Relaxed surfaces of S3RbZr2 (P-3m1)

Miller indices refer to the conventional cell with roughly a = 3.7 Å, c = 11.0 Å. A slab's termination, or an adsorbate's site, needn't be the most stable one. Unless it was free, the lattice is the bulk crystal's, which may come from another functional.

A (0001) slab (2 Rb, 6 S and 4 Zr atoms), relaxed in r2SCAN with the first 6 atoms held:
12
Lattice="3.7988 0 0 0 6.5797 0 0 0 26.4205" pbc="T T F"
Zr 1.899 1.097 11.862
Zr 0 4.386 11.862
S 0 0 13.21
S 1.899 3.29 13.21
Zr 0 2.193 14.558
Zr 1.899 5.483 14.558
Rb 0 0.005 8.155
S 0 2.207 10.369
S 1.899 5.466 10.362
S 1.899 1.083 16.052
S 0 4.403 16.059
Rb 1.899 3.284 18.265

A (0001) slab (1 Rb, 3 S and 2 Zr atoms), relaxed in r2SCAN with the first 3 atoms held:
6
Lattice="3.7988 0 0 -1.8994 3.2898 0 0 0 24.026" pbc="T T F"
S 0 0 10.816
Zr 0 2.193 12.164
S 1.899 1.097 13.682
S 0 2.193 7.988
Zr 1.899 1.097 9.368
Rb 0 0 15.964

A (01-13) slab (10 Rb, 30 S and 20 Zr atoms), relaxed in r2SCAN with the first 18 atoms held:
60
Lattice="3.7988 0 0 0 28.8506 0 0 0 27.8966" pbc="T T F"
S 1.899 10.835 11.91
S 0 25.26 11.91
Rb 0 8.338 12.749
Rb 1.899 22.763 12.749
S 1.899 5.841 13.587
S 0 20.267 13.587
Zr 0 3.984 13.826
Zr 1.899 18.41 13.826
S 1.899 2.251 13.948
S 0 16.676 13.948
Zr 0 0.517 14.071
Zr 1.899 14.943 14.071
S 0 13.086 14.309
S 1.899 27.511 14.309
Rb 1.899 10.589 15.148
Rb 0 25.014 15.148
S 0 8.092 15.986
S 1.899 22.518 15.986
Rb 0 3.425 7.749
S 1.899 1.214 8.754
S 0 12.233 8.844
S 0 15.773 8.817
S 1.899 26.538 8.861
Zr 1.899 14.017 9.216
Zr 0 28.274 9.229
S 0 8.787 9.366
S 1.899 23.109 9.399
Zr 1.899 10.576 9.49
Zr 0 24.894 9.509
Rb 0 20.319 9.752
Rb 1.899 6.223 10.247
S 0 3.633 11.113
S 1.899 18.057 11.187
Zr 1.899 1.805 11.429
Zr 0 16.247 11.372
Zr 0 12.66 11.547
Zr 1.899 27.053 11.537
S 0 0.009 11.593
S 1.899 14.451 11.597
S 0 4.493 16.303
S 1.899 18.901 16.299
Zr 0 20.692 16.349
Zr 1.899 6.299 16.36
Zr 1.899 2.697 16.468
Zr 0 17.105 16.525
S 1.899 15.295 16.709
S 0 0.869 16.784
Rb 1.899 27.129 17.65
Rb 0 13.033 18.145
Zr 0 8.458 18.388
Zr 1.899 22.777 18.407
S 1.899 10.244 18.498
S 0 24.565 18.531
Zr 0 5.079 18.667
Zr 1.899 19.335 18.68
S 1.899 6.814 19.036
S 1.899 3.288 19.142
S 0 17.579 19.08
S 0 21.119 19.053
Rb 0 1.077 20.148
